Relaxed structures from a DFT study of As on In's site near the interface of Al2O3 on In-terminated InAs(001)

They can include metastable forms and reference structures, such as a clean host or a free molecule. Learned potentials proposed many of the starting structures, and made any amorphous part.

A periodic cell (Al62As41H2In47O104, charge -2), relaxed in r2SCAN:
256
Lattice="12.2171 0 0 0 12.2171 0 -0.1269 -0.2775 28.9809" pbc="T T T"
In 3.288 5.422 0.017
In 2.675 0.188 0.319
In 6.301 8.733 0.505
In 11.939 9.034 0.524
In 6.153 2.994 0.636
In 8.941 6.127 0.556
In 9.235 11.82 0.651
As 1.376 4.174 1.429
As 4.43 7.306 1.619
As 1.455 10.584 1.779
As 10.732 1.334 1.889
As 4.402 1.466 1.861
As 7.379 10.596 1.98
As 7.547 4.581 2.125
As 10.621 7.404 2.078
In 0.069 5.783 3.242
In 2.992 8.95 3.197
In 2.841 2.981 3.323
In 9.145 2.907 3.367
In 9.016 9.026 3.408
In 0.002 12.051 3.445
In 5.886 6.041 3.48
In 5.876 12.131 3.465
As 1.488 7.429 4.781
As 1.474 1.396 4.942
As 7.544 1.398 4.866
As 4.398 4.42 4.907
As 10.697 4.405 4.873
As 4.418 10.462 4.88
As 10.587 10.548 4.886
As 7.48 7.537 4.953
In 9.082 5.942 6.338
In 12.112 8.935 6.317
In 5.99 2.896 6.4
In 2.928 5.96 6.441
In 2.946 12.013 6.446
In 9.038 12.06 6.416
In 12.122 2.875 6.457
In 5.971 9.033 6.503
As 4.507 1.33 7.938
As 10.562 1.372 7.945
As 7.551 4.434 7.887
As 10.583 7.461 7.892
As 1.354 10.484 7.908
As 1.433 4.41 7.958
As 4.497 7.405 8.001
As 7.515 10.573 7.99
In 2.978 2.871 9.446
In 12.105 5.946 9.429
In 9.067 8.993 9.437
As 3.074 9.099 9.373
In 12.102 12.057 9.434
In 9.073 2.949 9.453
In 6.074 5.905 9.512
In 6.025 12.102 9.567
As 1.598 7.571 10.74
As 1.417 1.372 10.968
As 7.566 1.47 11.048
As 4.536 4.34 10.995
As 10.608 4.421 11.039
As 7.58 7.473 11.017
As 10.59 10.544 10.952
As 4.491 10.608 11.121
In 0.101 9.084 12.296
In 3.016 5.992 12.355
In 9.126 -0.09 12.497
In 6.042 9.008 12.534
In 2.973 -0.012 12.579
In 12.1 2.822 12.559
In 9.118 5.977 12.587
In 6.045 2.926 12.674
As 10.911 7.503 13.802
As 1.465 4.466 13.929
As 4.404 7.499 13.946
As 1.43 10.6 13.991
As 7.537 10.649 13.958
As 10.684 1.241 14.213
As 4.473 1.405 14.235
As 7.5 4.554 14.216
In 9.296 9.129 15.106
In 8.79 2.596 15.367
In 3.197 3.319 15.516
In 0.025 5.969 15.499
In 2.934 9.132 15.518
H 8.325 7.707 15.642
In 5.739 5.982 15.661
In 12.008 11.656 15.735
In 5.904 11.877 15.703
O 7.215 1.329 16.013
O 4.729 10.1 16.143
O 11.043 9.846 16.272
O 4.007 5.01 16.553
O 10.907 5.144 16.736
O 6.415 7.579 16.9
O 1.395 6.72 16.998
O 1.191 0.078 17.248
O 3.796 7.696 17.195
Al 5.174 8.769 17.217
O 2.381 2.632 17.337
O 8.344 9.814 17.278
O 8.94 2.666 17.432
O 1.761 9.637 17.507
Al 3.033 6.106 17.594
O 9.749 7.717 17.627
Al 7.972 8.085 17.574
Al 9.801 5.945 17.736
Al 7.27 1.362 17.774
O 11.472 1.817 17.827
O 8.152 5.334 17.819
Al 0.938 1.692 17.929
Al 10.727 9.191 17.861
O 6.025 0.082 17.954
Al 1.328 8.083 18.133
Al 1.867 11.154 18.4
O 8.666 0.47 18.467
Al 8.678 10.963 18.536
Al 8.219 3.781 18.574
O 5.717 9.633 18.613
Al 9.987 1.762 18.719
O 6.727 2.794 18.741
O 10.442 10.676 18.804
O 11.995 8.462 18.923
Al 2.942 3.149 18.952
O 2.606 4.885 18.971
Al 5.109 11.244 18.994
O 3.432 11.493 18.95
O 2.397 7.365 19.338
O 7.568 7.714 19.311
O 5.514 5.136 19.438
O 10.019 5.873 19.484
O 1.611 2.133 19.601
O 9.209 3.053 19.875
Al 6.378 6.516 19.892
O 0.788 11.535 19.895
Al 5.797 3.549 20.047
O 8.046 10.229 19.963
O 4.233 2.648 20.082
Al 6.577 9.167 20.193
Al 11.197 11.521 20.157
O 10.615 0.944 20.322
Al 1.94 5.717 20.429
O 0.223 6.183 20.354
O 5.271 7.832 20.357
O 11.554 3.396 20.502
Al 11.128 5.039 20.542
Al 3.56 7.923 20.542
Al 11.642 7.83 20.567
Al 9.067 6.618 20.831
O 5.555 10.796 20.771
Al 0.853 2.809 21.037
O 9.897 8.162 20.962
O 7.463 6.081 21.243
O 2.983 9.433 21.232
Al 1.539 -0.045 21.421
Al 10.097 2.402 21.374
Al 8.934 9.74 21.435
O 3.103 6.521 21.507
O 10.612 10.541 21.526
O 3.295 0.099 21.629
Al 4.228 1.656 21.636
O 6.696 3.59 21.575
O 1.725 4.244 21.578
O 5.926 1.093 21.658
O 10.109 5.526 21.878
O 7.36 8.813 21.935
Al 4.091 10.665 21.925
O 0.308 8.297 21.959
O 0.831 1.416 22.108
Al 6.601 11.743 22.241
O 8.769 1.681 22.349
O 8.281 11.171 22.354
Al 1.668 9.351 22.507
O 0.851 10.95 22.474
Al 7.074 2.183 22.605
Al 7.088 5.151 22.713
O 3.825 2.716 22.924
O 10.974 2.988 22.947
O 5.282 5.174 22.997
Al 4.039 6.42 22.968
Al 11.424 10.777 23.099
O 4.833 7.931 23.165
O 5.367 10.939 23.175
Al 1.513 4.596 23.357
O 0.139 5.629 23.407
Al 6.545 8.163 23.383
Al 8.982 0.208 23.455
O 10.853 0.228 23.502
O 8.459 4.337 23.516
Al 10.448 4.967 23.587
O 3.022 10.403 23.592
Al 12.073 1.714 23.651
O 7.158 0.584 23.787
Al 0.024 7.446 23.794
O 1.802 8.234 23.829
Al 4.788 3.738 23.916
O 2.854 5.585 24.046
O 7.239 6.624 23.96
O 6.336 2.852 24.173
O 11.498 9.377 24.164
O 1.082 3.154 24.265
O 10.473 6.741 24.282
Al 4.267 11.318 24.448
O 4.478 0.699 25.04
O 6.581 9.087 24.961
O 8.943 11.347 24.955
Al 8.351 3.631 25.124
Al 2.675 9.18 25.062
O 0.638 0.912 25.217
Al 6.493 1.289 25.327
O 10.076 4.162 25.335
O 4.508 4.513 25.549
Al 7.494 10.476 25.53
Al 3.429 5.959 25.733
O 0.384 7.535 25.674
Al 7.317 6.397 25.753
O 3.566 7.763 25.775
O 4.218 10.16 25.779
O 8.185 2.01 25.887
Al 1.319 2.473 25.871
Al 11.989 9.278 25.893
Al 10.443 6.903 26.013
O 1.44 10.159 25.984
O 7.26 4.623 26.151
Al 5.207 8.443 26.163
O 6.447 11.74 26.208
O 11.391 10.93 26.399
Al 0.688 11.787 26.392
O 5.821 6.853 26.502
O 8.74 7.103 26.477
Al 4.103 1.391 26.626
Al 9.708 11.169 26.564
O 5.649 2.239 26.693
O 2.776 2.397 26.727
Al 5.675 4.03 26.771
Al 10.906 4.045 26.87
O 10.718 8.448 26.899
O 8.422 9.962 26.923
O 0.186 3.145 27.002
O 2.295 5.656 27.049
O 11.408 5.73 27.051
Al 5.121 10.978 27.12
Al 0.766 6.612 27.156
Al 8.728 1.792 27.607
O 4.053 -0.026 27.736
O 9.494 0.212 27.71
O 5.525 9.392 27.71
Al 9.101 8.57 27.754
O 10.066 2.898 27.923
O 0.971 0.363 27.958
H 9.139 5.054 28.065
O 5.034 4.253 28.394
O 0.95 7.62 28.514
O 7.531 1.618 28.826
In 11.97 2.049 28.811
O 8.015 7.73 28.915
O 10.016 9.744 28.948

A periodic cell (Al62As41H2In47O104, charge +2), relaxed in r2SCAN:
256
Lattice="12.2171 0 0 0 12.2171 0 -0.1269 -0.2775 28.9809" pbc="T T T"
In 2.658 0.235 0.318
In 6.3 8.755 0.497
In 11.929 9.049 0.511
In 6.143 3.082 0.595
In 8.931 6.161 0.607
In 9.235 11.832 0.64
As 1.351 4.237 1.448
As 4.433 7.332 1.646
As 1.458 10.599 1.769
As 10.719 1.379 1.88
As 4.379 1.589 1.86
As 7.41 10.608 2.019
As 10.604 7.465 2.136
As 7.498 4.634 2.188
In 3.006 8.978 3.189
In 0.052 5.831 3.27
In 5.918 0.039 3.379
In 9.138 2.969 3.37
In 2.86 3.127 3.364
In 0.012 12.084 3.416
In 5.844 6.09 3.55
In 9.026 9.065 3.508
As 1.52 7.469 4.83
As 4.387 10.629 4.804
As 1.451 1.486 4.898
As 7.564 1.455 4.905
As 10.652 4.477 4.919
As 10.675 10.575 4.971
As 4.362 4.562 5.09
As 7.422 7.587 5.078
In 2.97 -0.014 6.401
In 12.081 2.895 6.433
In 6.021 2.979 6.444
In -0.011 8.943 6.419
In 6.136 9.489 6.35
In 9.119 12.133 6.425
In 9.075 6.003 6.456
In 2.783 6.04 6.655
As 4.575 1.378 7.985
As 10.614 1.394 7.994
As 1.38 4.314 8.027
As 7.482 4.537 8.014
As 10.689 7.426 8.001
As 1.588 10.546 7.955
As 7.659 10.652 8.084
As 3.811 9.687 8.738
As 3.57 7.302 9.058
In 3.033 2.892 9.513
In 9.051 2.942 9.486
In 9.134 8.945 9.495
In -0.013 12.097 9.494
In 6.116 -0.05 9.621
In 12.106 5.8 9.584
In 5.991 5.883 9.81
As 1.764 7.244 10.789
As 10.698 10.521 10.929
As 1.497 1.386 11.033
As 4.503 10.552 10.985
As 7.654 1.432 11.121
As 10.593 4.3 11.124
As 7.625 7.461 11.111
As 4.54 4.231 11.222
In 0.341 9.14 12.186
In 9.181 12.022 12.526
In 12.14 2.754 12.645
In 5.933 8.845 12.617
In 3.062 0.02 12.651
In 3.008 5.831 12.685
In 9.196 5.925 12.668
In 6.135 2.801 12.806
As 11.231 7.403 13.589
As 7.636 10.438 13.915
As 1.337 10.775 13.98
As 10.615 1.233 14.24
As 1.527 4.194 14.161
As 7.541 4.525 14.245
As 4.445 7.38 14.247
As 4.763 1.153 14.376
In 9.488 8.868 14.958
H 8.729 7.311 15.399
In 2.966 9.365 15.367
In 0.135 5.912 15.513
In 8.87 2.681 15.569
In 3.43 3.07 15.62
In 6.447 11.571 16.009
In 11.858 11.857 15.97
In 6.135 5.874 16.183
O 10.988 9.904 16.226
O 7.378 1.353 16.265
O 4.744 10.079 16.264
O 4.223 4.808 16.565
O 10.784 5.8 16.714
O 6.664 7.889 16.747
O 1.611 6.594 16.918
O 1.425 -0.08 17.142
Al 5.152 8.653 17.226
O 8.038 10.401 17.207
O 2.49 2.513 17.417
O 7.845 5.36 17.428
O 1.857 9.437 17.379
O 9.442 3.09 17.538
Al 9.371 6.331 17.47
O 11.611 1.358 17.648
Al 3.183 5.87 17.592
O 4.162 7.318 17.648
O 9.37 8.122 17.722
Al 10.71 9.273 17.837
Al 7.675 8.759 17.949
Al 7.261 1.421 18.018
Al 1.112 1.478 17.955
Al 1.281 7.928 18.039
O 6.114 0.092 18.197
Al 1.955 10.946 18.315
O 8.776 0.764 18.648
Al 8.414 4.056 18.613
O 5.902 9.534 18.593
Al 8.693 11.252 18.598
Al 10.372 2.062 18.744
O 10.426 10.782 18.723
O 6.938 2.974 18.786
O 11.93 8.413 18.791
O 3.497 11.206 18.945
O 2.576 4.816 18.979
Al 5.173 11.129 19.046
Al 2.896 3.076 19.071
O 9.479 5.649 19.211
O 5.454 5.128 19.427
O 2.121 7.348 19.435
O 7.453 7.658 19.434
O 11.704 3.382 19.623
O 1.628 1.935 19.654
O 8.083 10.122 19.837
O 0.83 11.433 19.755
Al 6.182 6.53 20
O 4.294 2.603 20.07
O 9.332 3.235 20.059
Al 5.827 3.566 20.053
O -0.078 6.046 20.138
Al 11.263 11.517 20.092
Al 10.8 4.797 20.196
O 10.759 0.982 20.311
Al 1.704 5.661 20.355
O 5.136 7.872 20.437
Al 6.513 9.12 20.355
Al 11.586 7.725 20.475
Al 3.402 7.845 20.511
Al 8.876 6.637 20.686
O 9.844 8.116 20.818
O 5.571 10.69 20.802
Al 0.51 2.717 20.954
O 2.93 9.377 21.232
Al 1.616 -0.093 21.267
O 7.321 6.1 21.298
Al 9.929 2.199 21.379
Al 8.95 9.718 21.377
O 10.607 10.532 21.438
O 1.459 4.187 21.48
O 2.971 6.417 21.465
O 3.36 0.006 21.555
O 5.933 1.034 21.643
Al 4.22 1.597 21.61
O 6.673 3.564 21.606
O 10.014 5.528 21.657
O 0.249 8.2 21.884
O 0.96 1.315 22.036
O 7.356 8.823 21.991
Al 4.06 10.564 21.955
O 11.286 2.835 22.307
O 0.837 10.915 22.332
O 8.285 11.2 22.262
Al 6.574 11.699 22.28
Al 1.589 9.299 22.436
O 8.726 1.697 22.505
Al 6.99 2.145 22.627
Al 6.997 5.15 22.742
O 3.828 2.638 22.917
Al 3.921 6.38 22.925
O 5.188 5.149 22.964
Al 11.431 10.796 23.012
Al 1.32 4.575 23.247
O 4.761 7.88 23.162
O 5.345 10.872 23.193
O 10.834 0.233 23.447
O -0.038 5.646 23.378
Al 6.469 8.142 23.425
Al 8.939 0.153 23.499
Al -0.034 1.616 23.497
O 8.461 4.438 23.477
Al 10.266 5.244 23.461
O 2.985 10.39 23.59
Al -0.042 7.482 23.727
O 7.1 0.523 23.811
O 1.738 8.221 23.793
Al 4.733 3.715 23.897
O 2.705 5.52 23.992
O 7.14 6.606 24.019
O 11.503 9.413 24.095
O 6.331 2.87 24.175
O 0.93 3.122 24.185
O 10.334 6.899 24.21
Al 4.233 11.303 24.449
O 6.523 9.069 25.003
Al 2.646 9.161 25.019
O 8.906 11.291 24.96
O 4.487 0.68 25.051
O 0.694 0.854 25.144
Al 8.328 3.642 25.065
O 10.097 4.121 25.168
Al 6.46 1.276 25.347
O 4.47 4.555 25.511
O 0.276 7.523 25.627
Al 7.442 10.456 25.576
Al 3.292 5.919 25.66
O 3.534 7.719 25.736
O 8.162 2.012 25.849
Al 1.285 2.448 25.782
Al 7.284 6.414 25.808
Al 11.955 9.309 25.84
O 4.17 10.15 25.791
Al 10.421 6.965 25.964
O 1.412 10.128 25.976
O 7.251 4.625 26.138
Al 5.153 8.42 26.212
O 6.421 11.741 26.258
O 11.37 10.965 26.361
Al 0.691 11.779 26.369
O 8.733 7.106 26.505
Al 4.072 1.417 26.606
O 2.75 2.432 26.627
O 5.842 6.885 26.644
Al 9.685 11.158 26.577
O 5.614 2.274 26.691
Al 10.904 4.028 26.718
Al 5.636 4.077 26.742
O 0.176 3.126 26.941
O 10.684 8.504 26.867
O 2.212 5.65 27.027
O 11.33 5.721 26.974
O 8.379 9.975 26.975
Al 0.682 6.603 27.118
Al 5.059 10.991 27.124
Al 8.699 1.817 27.567
O 4.004 0.009 27.74
O 9.461 0.227 27.706
O 10.05 2.925 27.819
Al 9.085 8.572 27.756
O 5.444 9.413 27.754
O 0.945 0.381 27.951
H 9.095 5.008 28.167
O 4.976 4.301 28.37
O 0.875 7.566 28.511
In 11.901 2.07 28.734
O 7.536 1.71 28.829
O 10.03 9.767 28.944
In 3.109 5.208 28.965
O 8.029 7.764 28.966

A periodic cell (Al62As41H2In47O104, charge +1, net moment 1 μB), relaxed in r2SCAN:
256
Lattice="12.2171 0 0 0 12.2171 0 -0.1269 -0.2775 28.9809" pbc="T T T"
In 3.274 5.41 0.01
O 10.121 10.022 0.009
In 2.685 0.153 0.316
In 8.947 6.118 0.525
In 6.293 8.714 0.478
In 11.92 9.018 0.465
In 6.158 2.957 0.585
In 9.198 11.841 0.619
As 1.374 4.152 1.443
As 4.435 7.288 1.625
As 4.408 1.455 1.849
As 1.443 10.552 1.761
As 10.728 1.315 1.902
As 7.387 10.573 1.975
As 7.556 4.549 2.092
As 10.622 7.391 2.061
In 0.068 5.775 3.214
In 2.977 8.921 3.167
In 2.839 2.943 3.317
In 9.161 2.915 3.356
In 9.014 9.001 3.383
In 0.015 12.03 3.431
In 5.903 12.134 3.425
In 5.909 6.013 3.452
As 1.496 7.405 4.78
As 4.429 10.462 4.826
As 7.569 1.391 4.864
As 4.428 4.379 4.883
As 10.709 4.403 4.881
As 10.589 10.53 4.873
As 1.476 1.362 4.967
As 7.478 7.517 4.96
In 9.103 5.947 6.339
In 12.114 8.931 6.299
In 6.032 2.903 6.387
In 2.974 5.918 6.404
In 5.996 9.098 6.449
In 3.031 12.012 6.418
In 9.073 12.062 6.402
In 12.14 2.878 6.46
As 4.532 1.353 7.935
As 7.549 4.464 7.901
As 10.616 7.436 7.921
As 1.435 10.468 7.919
As 10.601 1.354 7.957
As 1.427 4.431 7.979
As 4.509 7.473 7.982
As 7.545 10.579 7.984
As 2.205 8.183 8.562
In 2.968 2.872 9.43
In 9.056 2.924 9.441
In 9.077 8.974 9.422
In 6.058 -0.089 9.529
In 12.054 5.879 9.537
In 12.131 12.049 9.483
In 6.073 5.927 9.553
As 1.53 7.518 10.822
As 10.576 10.544 10.944
As 1.433 1.375 10.992
As 4.542 4.321 10.98
As 7.606 7.469 11.036
As 7.566 1.472 11.055
As 10.545 4.348 11.096
As 4.589 10.693 11.164
In 0.065 9.121 12.332
In 3.04 5.939 12.375
In 9.106 -0.106 12.492
In 2.988 0.012 12.613
In 12.109 2.808 12.593
In 9.134 5.99 12.638
In 6.048 8.96 12.557
In 6.041 2.923 12.678
As 10.919 7.525 13.833
As 1.462 4.46 13.942
As 4.386 7.489 13.948
As 7.497 10.675 13.949
As 1.44 10.609 14.003
As 10.66 1.226 14.205
As 7.489 4.55 14.215
As 4.48 1.437 14.262
In 9.241 9.13 15.131
In 8.79 2.604 15.393
In 3.185 3.332 15.549
In 0.031 5.97 15.515
H 8.273 7.678 15.505
In 2.927 9.136 15.56
In 5.758 5.997 15.684
In 5.889 11.895 15.737
In 11.999 11.68 15.754
O 7.212 1.339 16.014
O 4.742 10.1 16.112
O 11.006 9.89 16.254
O 4.022 5.031 16.546
O 10.882 5.141 16.706
O 6.441 7.595 16.883
O 1.406 6.734 16.978
O 3.818 7.71 17.142
O 1.188 0.073 17.232
Al 5.195 8.785 17.207
O 2.371 2.629 17.341
O 8.335 9.814 17.267
O 8.937 2.681 17.436
O 1.74 9.627 17.485
Al 3.045 6.13 17.621
O 9.728 7.723 17.573
Al 7.958 8.096 17.638
Al 9.782 5.945 17.717
Al 7.256 1.372 17.785
O 11.451 1.77 17.786
O 8.133 5.334 17.784
Al 10.714 9.203 17.848
O 6.006 0.09 17.944
Al 0.921 1.685 17.934
Al 1.305 8.077 18.136
Al 1.853 11.145 18.399
O 8.652 0.474 18.457
Al 8.671 10.969 18.537
Al 8.204 3.794 18.58
O 5.737 9.641 18.601
Al 9.98 1.762 18.721
O 6.711 2.805 18.737
O 10.434 10.682 18.796
O 11.974 8.46 18.91
O 3.428 11.47 18.919
Al 2.925 3.142 18.968
O 2.6 4.88 18.964
Al 5.104 11.244 19.002
O 2.43 7.359 19.29
O 7.56 7.703 19.338
O 5.506 5.144 19.439
O 9.997 5.877 19.466
O 1.586 2.128 19.596
O 9.192 3.052 19.871
Al 6.357 6.519 19.932
O 0.781 11.532 19.886
O 8.041 10.221 19.956
O 4.22 2.649 20.09
Al 5.783 3.554 20.057
Al 6.562 9.179 20.215
Al 11.188 11.522 20.16
O 10.609 0.948 20.314
O 0.22 6.192 20.326
Al 1.929 5.697 20.434
O 5.255 7.847 20.352
O 11.541 3.402 20.464
Al 11.12 5.047 20.522
Al 3.545 7.927 20.543
Al 11.63 7.835 20.572
Al 9.057 6.621 20.833
O 5.542 10.792 20.77
Al 0.821 2.802 21.038
O 9.886 8.167 20.953
O 2.964 9.434 21.231
O 7.455 6.088 21.264
Al 1.532 -0.052 21.422
Al 10.085 2.409 21.37
Al 8.925 9.745 21.439
O 3.082 6.525 21.5
O 10.605 10.542 21.529
O 3.289 0.094 21.621
Al 4.218 1.655 21.646
O 6.685 3.598 21.582
O 1.707 4.233 21.575
O 5.918 1.098 21.66
O 10.112 5.536 21.866
O 7.349 8.822 21.943
Al 4.08 10.66 21.933
O 0.302 8.29 21.963
O 0.826 1.409 22.108
O 8.273 11.184 22.345
Al 6.593 11.755 22.254
O 8.763 1.693 22.354
Al 1.657 9.348 22.517
O 0.84 10.945 22.473
Al 7.066 2.19 22.609
Al 7.078 5.16 22.733
O 3.819 2.714 22.938
O 10.987 2.99 22.922
O 5.269 5.184 22.997
Al 4.022 6.426 22.966
Al 11.417 10.776 23.106
O 4.82 7.938 23.155
O 5.357 10.946 23.178
Al 8.977 0.217 23.449
Al 1.496 4.585 23.357
O 0.128 5.625 23.404
Al 6.532 8.169 23.392
O 10.85 0.231 23.508
O 8.463 4.353 23.521
Al 10.44 4.974 23.583
O 3.013 10.403 23.598
Al 12.07 1.71 23.652
O 7.151 0.593 23.792
Al 0.017 7.439 23.797
O 1.792 8.233 23.844
Al 4.782 3.747 23.918
O 2.837 5.579 24.041
O 7.221 6.632 23.983
O 6.336 2.867 24.186
O 11.494 9.376 24.177
O 1.068 3.149 24.279
O 10.47 6.742 24.295
Al 4.257 11.327 24.452
O 8.937 11.352 24.947
O 6.574 9.093 24.973
O 4.485 0.704 25.061
Al 8.344 3.638 25.125
Al 2.682 9.178 25.067
O 0.644 0.903 25.234
Al 6.487 1.295 25.336
O 10.078 4.144 25.334
Al 7.494 10.481 25.536
O 4.505 4.531 25.553
Al 3.4 5.952 25.723
O 0.372 7.521 25.692
Al 7.328 6.415 25.774
O 3.578 7.751 25.775
O 4.216 10.163 25.783
O 8.175 2.018 25.901
Al 1.315 2.467 25.881
Al 11.996 9.275 25.9
Al 10.463 6.909 26.027
O 1.447 10.148 26.009
O 7.263 4.636 26.162
Al 5.211 8.443 26.178
O 6.453 11.748 26.224
O 11.397 10.922 26.411
Al 0.694 11.781 26.406
O 8.759 7.125 26.491
Al 9.717 11.187 26.542
Al 4.099 1.406 26.637
O 5.859 6.88 26.57
O 5.649 2.254 26.725
O 2.766 2.403 26.754
Al 5.672 4.055 26.773
Al 10.9 4.036 26.869
O 8.44 9.978 26.929
O 0.174 3.12 27.024
O 10.75 8.443 26.959
O 2.29 5.64 27.059
O 11.402 5.716 27.07
Al 5.117 10.989 27.116
Al 0.76 6.595 27.172
Al 8.729 1.788 27.604
O 4.045 -0.02 27.744
O 9.54 0.228 27.702
O 5.512 9.408 27.725
Al 9.101 8.577 27.761
O 10.05 2.91 27.947
O 0.962 0.35 27.993
H 9.09 5.038 28.033
O 5.025 4.257 28.407
O 0.967 7.561 28.562
In 11.925 2.021 28.799
O 7.558 1.546 28.851
O 8.021 7.732 28.934
